Relaxed structures from a DFT study of a vacancy of Al paired with O in place of N at the 180° domain wall on (21-30) in wurtzite AlN

They can include metastable forms and reference structures, such as a clean host or a free molecule. Learned potentials proposed many of the starting structures, and made any amorphous part.

The defect with the wall at one place (Al107N107O, charge -2), relaxed in r2SCAN+rVV10:
215
Lattice="9.9454 0 0 0 8.2116 0 -0.0002 2.931 27.5021" pbc="T T T"
N 2.643 0.245 0.374
N 7.615 0.245 0.374
Al 4.558 0.258 0.383
Al 9.53 0.259 0.383
N 0.155 1.991 0.714
Al 2.071 1.976 0.721
N 5.128 1.991 0.715
Al 7.043 1.976 0.721
N 2.638 5.531 1.394
Al 4.558 5.535 1.409
N 7.609 5.531 1.394
Al 9.53 5.536 1.407
N 0.168 7.285 1.708
Al 2.055 7.278 1.707
N 5.14 7.285 1.71
Al 7.027 7.278 1.706
N 2.65 2.594 2.388
Al 4.541 2.592 2.391
N 7.623 2.595 2.387
Al 9.514 2.594 2.389
N 0.165 4.348 2.72
N 5.137 4.346 2.726
Al 2.056 4.352 2.729
Al 7.028 4.352 2.728
N 2.645 7.87 3.397
Al 4.541 7.873 3.415
N 7.617 7.871 3.396
Al 9.515 7.874 3.412
N 0.159 1.419 3.735
N 5.132 1.419 3.739
Al 2.057 1.417 3.753
Al 7.03 1.417 3.752
N 2.646 4.935 4.414
Al 4.541 4.935 4.433
N 7.617 4.936 4.413
Al 9.515 4.937 4.424
N 0.158 6.697 4.745
Al 2.057 6.696 4.766
N 5.132 6.695 4.751
Al 7.031 6.697 4.765
N 2.646 2.002 5.431
Al 4.543 2.002 5.449
N 7.618 2.003 5.43
Al 9.517 2.003 5.446
N 0.16 3.763 5.749
Al 2.057 3.762 5.788
N 5.132 3.761 5.768
Al 7.028 3.763 5.784
N 2.647 7.282 6.443
N 7.619 7.282 6.442
Al 4.543 7.281 6.465
Al 9.518 7.284 6.461
N 0.16 0.829 6.777
Al 2.055 0.829 6.809
N 5.134 0.828 6.785
Al 7.034 0.83 6.807
N 2.651 4.346 7.46
Al 4.544 4.344 7.485
N 7.616 4.35 7.455
Al 9.517 4.349 7.461
N 0.162 6.102 7.778
Al 2.058 6.105 7.821
N 5.135 6.105 7.796
Al 7.031 6.107 7.816
N 2.648 1.414 8.482
Al 4.544 1.413 8.504
N 7.626 1.413 8.479
Al 9.531 1.418 8.509
N 0.157 3.187 8.767
Al 2.047 3.174 8.85
N 5.145 3.17 8.811
Al 7.042 3.173 8.837
N 2.655 6.693 9.489
Al 4.546 6.691 9.515
N 7.622 6.687 9.487
Al 9.525 6.676 9.504
N 0.158 8.414 9.801
N 5.147 8.447 9.829
Al 7.045 8.449 9.854
Al 2.047 8.453 9.866
Al 9.541 3.74 10.541
N 2.676 3.763 10.505
Al 4.554 3.752 10.532
N 7.623 3.759 10.513
N 0.171 5.515 10.828
N 5.149 5.515 10.843
Al 2.063 5.507 10.867
Al 7.042 5.511 10.857
N 2.675 9.022 11.533
Al 4.553 9.033 11.547
N 7.62 9.027 11.539
Al 9.543 9.06 11.545
N 0.213 2.516 11.666
Al 2 2.581 11.882
N 5.162 2.578 11.86
Al 7.067 2.575 11.867
N 2.671 6.089 12.538
N 7.625 6.076 12.536
Al 4.549 6.092 12.553
Al 9.549 6.07 12.571
Al 2.05 7.843 12.883
N 5.146 7.85 12.887
Al 7.041 7.836 12.882
N 0.162 7.861 12.861
O 7.403 3.163 13.55
N 2.665 3.156 13.563
Al 4.547 3.153 13.574
Al 1.99 4.897 13.9
N 5.164 4.917 13.896
Al 7.066 4.912 13.897
N 0.198 5.063 13.925
N 2.651 8.448 14.578
N 7.628 8.419 14.565
Al 9.532 8.441 14.584
Al 4.536 8.462 14.584
Al 1.931 1.99 14.847
N 5.182 1.973 14.886
Al 7.147 1.974 14.886
N 0.101 1.877 15.032
Al 9.545 5.498 15.54
N 2.667 5.533 15.577
Al 4.562 5.542 15.554
N 7.6 5.495 15.581
Al 7.06 7.244 15.894
Al 2.031 7.251 15.882
N 5.143 7.271 15.915
N 0.122 7.235 15.963
Al 5.24 2.59 16.64
Al 0.24 2.578 16.668
N 2.177 2.602 16.674
N 7.156 2.581 16.675
Al 2.748 4.318 16.985
N 4.674 4.324 17.008
Al 7.731 4.309 17.008
N 9.623 4.319 17.043
Al 0.25 7.886 17.684
N 2.175 7.878 17.689
Al 5.231 7.874 17.674
N 7.151 7.867 17.694
Al 2.756 9.627 17.96
N 4.652 9.623 18.004
Al 7.744 9.613 17.989
N 9.614 9.621 18.066
Al 0.278 4.938 18.665
N 2.171 4.943 18.689
Al 5.247 4.934 18.657
N 7.136 4.936 18.696
Al 2.757 6.701 18.992
N 4.652 6.69 19.025
Al 7.74 6.691 19.003
N 9.626 6.69 19.043
Al 0.28 10.219 19.705
N 2.178 10.216 19.705
Al 5.243 10.216 19.68
N 7.137 10.215 19.706
Al 2.76 3.763 20.018
N 4.657 3.763 20.041
Al 7.736 3.759 20.025
N 9.633 3.766 20.056
Al 0.276 7.283 20.708
N 2.174 7.282 20.72
Al 5.247 7.279 20.699
N 7.144 7.28 20.721
Al 2.761 9.042 21.036
Al 7.733 9.041 21.039
N 4.659 9.039 21.056
N 9.632 9.04 21.074
Al 5.247 4.347 21.715
N 7.145 4.349 21.736
Al 0.276 4.351 21.725
N 2.174 4.35 21.735
Al 2.762 6.109 22.056
N 4.66 6.107 22.072
Al 7.734 6.108 22.058
N 9.632 6.109 22.08
Al 0.275 9.628 22.747
Al 5.247 9.626 22.736
N 2.175 9.628 22.752
N 7.145 9.627 22.752
Al 2.763 3.177 23.071
N 4.66 3.176 23.087
Al 7.736 3.176 23.073
N 9.632 3.177 23.093
Al 0.275 6.696 23.757
N 2.174 6.692 23.765
Al 5.248 6.694 23.752
N 7.145 6.692 23.765
Al 2.763 8.451 24.09
N 4.66 8.453 24.104
Al 7.735 8.451 24.09
N 9.632 8.453 24.111
Al 0.276 3.761 24.778
N 2.168 3.765 24.776
Al 5.248 3.76 24.774
N 7.14 3.765 24.777
Al 2.763 5.519 25.114
N 4.654 5.517 25.115
Al 7.736 5.519 25.115
N 9.627 5.518 25.118
Al 0.277 9.047 25.8
N 2.164 9.039 25.793
Al 5.249 9.046 25.797
N 7.136 9.039 25.793
Al 2.747 10.789 26.095
N 4.667 10.793 26.107
Al 7.719 10.789 26.095
N 9.639 10.793 26.109
Al 0.261 6.137 26.785
N 2.176 6.122 26.789
Al 5.233 6.136 26.784
N 7.148 6.122 26.788
Al 2.747 7.854 27.122
N 4.661 7.867 27.128
Al 7.718 7.854 27.121
N 9.633 7.867 27.128

The defect with the wall at one place (Al107N107O, charge -2), relaxed in r2SCAN+rVV10:
215
Lattice="9.9454 0 0 0 8.2116 0 -0.0002 2.931 27.5021" pbc="T T T"
N 2.641 0.245 0.374
N 7.613 0.246 0.374
Al 4.556 0.258 0.383
Al 9.528 0.259 0.383
N 0.154 1.991 0.713
Al 2.069 1.976 0.72
N 5.126 1.991 0.714
Al 7.041 1.977 0.72
N 2.636 5.531 1.395
Al 4.556 5.535 1.409
N 7.608 5.532 1.394
Al 9.528 5.536 1.407
N 0.166 7.285 1.708
Al 2.053 7.278 1.707
N 5.139 7.285 1.71
Al 7.026 7.278 1.707
N 2.65 2.594 2.387
Al 4.54 2.593 2.391
N 7.622 2.595 2.387
Al 9.514 2.594 2.389
N 0.164 4.348 2.72
N 5.136 4.347 2.726
Al 2.056 4.352 2.729
Al 7.028 4.352 2.728
N 2.645 7.87 3.397
Al 4.541 7.873 3.415
N 7.617 7.871 3.396
Al 9.514 7.874 3.412
N 0.159 1.42 3.735
N 5.132 1.419 3.739
Al 2.057 1.417 3.753
Al 7.03 1.417 3.752
N 2.646 4.935 4.415
Al 4.542 4.934 4.434
N 7.617 4.936 4.413
Al 9.515 4.937 4.425
N 0.159 6.697 4.746
Al 2.058 6.696 4.766
N 5.132 6.695 4.752
Al 7.031 6.697 4.765
N 2.647 2.002 5.431
Al 4.544 2.002 5.449
N 7.619 2.003 5.43
Al 9.519 2.004 5.446
N 0.161 3.763 5.75
Al 2.058 3.762 5.788
N 5.133 3.761 5.768
Al 7.03 3.763 5.785
N 2.649 7.281 6.444
N 7.62 7.282 6.443
Al 4.545 7.28 6.466
Al 9.52 7.284 6.462
N 0.162 0.83 6.777
Al 2.058 0.829 6.809
N 5.136 0.828 6.785
Al 7.036 0.83 6.807
N 2.653 4.345 7.461
Al 4.546 4.344 7.486
N 7.619 4.349 7.457
Al 9.519 4.349 7.462
N 0.165 6.102 7.779
Al 2.061 6.104 7.822
N 5.137 6.105 7.797
Al 7.034 6.106 7.817
N 2.651 1.413 8.482
Al 4.547 1.413 8.504
N 7.629 1.414 8.479
Al 9.534 1.418 8.509
N 0.16 3.187 8.769
N 5.149 3.169 8.813
Al 7.046 3.173 8.84
Al 2.05 3.174 8.852
N 2.659 6.692 9.49
Al 4.55 6.689 9.517
N 7.626 6.687 9.488
Al 9.529 6.676 9.505
N 0.163 8.414 9.8
N 5.151 8.446 9.829
Al 7.049 8.448 9.853
Al 2.052 8.452 9.866
Al 9.546 3.741 10.543
N 2.679 3.761 10.509
Al 4.556 3.751 10.533
N 7.628 3.759 10.517
N 0.175 5.515 10.829
N 5.153 5.514 10.846
Al 2.068 5.506 10.869
Al 7.047 5.512 10.86
N 2.68 9.021 11.533
Al 4.558 9.032 11.545
N 7.628 9.027 11.535
Al 9.549 9.06 11.542
N 0.213 2.518 11.673
Al 2.001 2.578 11.893
N 5.169 2.575 11.859
Al 7.077 2.573 11.872
N 2.676 6.089 12.54
N 7.631 6.077 12.539
Al 4.556 6.092 12.559
Al 9.557 6.071 12.575
Al 2.057 7.845 12.885
Al 7.055 7.841 12.881
N 0.168 7.864 12.859
N 5.16 7.852 12.883
N 2.677 3.153 13.564
Al 4.556 3.16 13.562
O 7.381 3.152 13.564
Al 1.995 4.893 13.891
N 5.164 4.922 13.905
Al 7.072 4.913 13.895
N 0.201 5.067 13.932
N 2.673 8.431 14.575
Al 4.549 8.438 14.579
N 7.634 8.441 14.564
Al 9.551 8.447 14.582
Al 1.997 1.989 14.905
N 5.167 1.976 14.921
Al 7.066 1.974 14.916
N 0.216 1.842 15.079
N 2.673 5.51 15.607
Al 4.544 5.516 15.59
N 7.628 5.489 15.595
Al 9.536 5.479 15.562
Al 2.029 7.25 15.875
N 5.15 7.257 15.909
Al 7.073 7.251 15.887
N 0.116 7.23 15.954
N 2.675 2.611 16.593
Al 4.566 2.61 16.569
N 7.607 2.595 16.591
Al 9.545 2.589 16.557
Al 2.061 4.324 16.903
N 5.143 4.339 16.938
Al 7.052 4.324 16.918
N 0.149 4.325 16.96
Al 0.243 7.898 17.669
N 2.163 7.874 17.684
Al 5.233 7.874 17.665
N 7.145 7.863 17.688
Al 2.739 9.604 17.995
N 4.662 9.602 18.029
Al 7.716 9.6 18.016
N 9.602 9.611 18.078
Al 0.254 4.946 18.697
N 2.174 4.946 18.713
Al 5.226 4.943 18.694
N 7.147 4.943 18.716
Al 2.751 6.693 18.985
N 4.643 6.694 19.022
Al 7.739 6.688 18.997
N 9.619 6.696 19.037
Al 0.269 10.22 19.693
N 2.163 10.219 19.703
Al 5.239 10.214 19.678
N 7.126 10.221 19.71
Al 2.754 3.765 20.013
N 4.646 3.758 20.043
Al 7.731 3.762 20.02
N 9.62 3.763 20.056
Al 0.271 7.288 20.703
N 2.168 7.285 20.716
Al 5.241 7.285 20.697
N 7.138 7.285 20.716
Al 2.754 9.043 21.037
Al 7.729 9.043 21.04
N 4.651 9.043 21.059
N 9.626 9.044 21.074
N 2.168 4.349 21.735
Al 5.242 4.347 21.718
N 7.138 4.349 21.736
Al 0.271 4.351 21.725
Al 2.755 6.11 22.051
N 4.654 6.108 22.068
Al 7.728 6.11 22.053
N 9.627 6.111 22.075
Al 0.27 9.629 22.745
Al 5.241 9.628 22.737
N 2.169 9.63 22.752
N 7.14 9.629 22.752
Al 2.758 3.178 23.071
N 4.654 3.177 23.087
Al 7.73 3.178 23.072
N 9.627 3.179 23.093
Al 5.243 6.695 23.749
Al 0.271 6.697 23.753
N 2.169 6.693 23.762
N 7.141 6.693 23.763
Al 2.759 8.451 24.089
N 4.655 8.453 24.104
Al 7.731 8.452 24.089
N 9.628 8.454 24.11
Al 0.272 3.762 24.778
N 2.164 3.766 24.777
Al 5.244 3.761 24.775
N 7.136 3.766 24.777
Al 2.759 5.52 25.112
N 4.65 5.519 25.114
Al 7.732 5.52 25.113
N 9.623 5.519 25.116
Al 0.274 9.047 25.799
N 2.161 9.04 25.792
Al 5.246 9.046 25.796
N 7.133 9.04 25.792
Al 2.744 10.79 26.095
N 4.664 10.793 26.107
Al 7.716 10.79 26.095
N 9.636 10.793 26.108
Al 0.258 6.137 26.784
N 2.174 6.122 26.788
Al 5.23 6.137 26.783
N 7.145 6.122 26.788
Al 2.744 7.855 27.121
N 4.659 7.868 27.128
Al 7.716 7.855 27.12
N 9.63 7.868 27.128
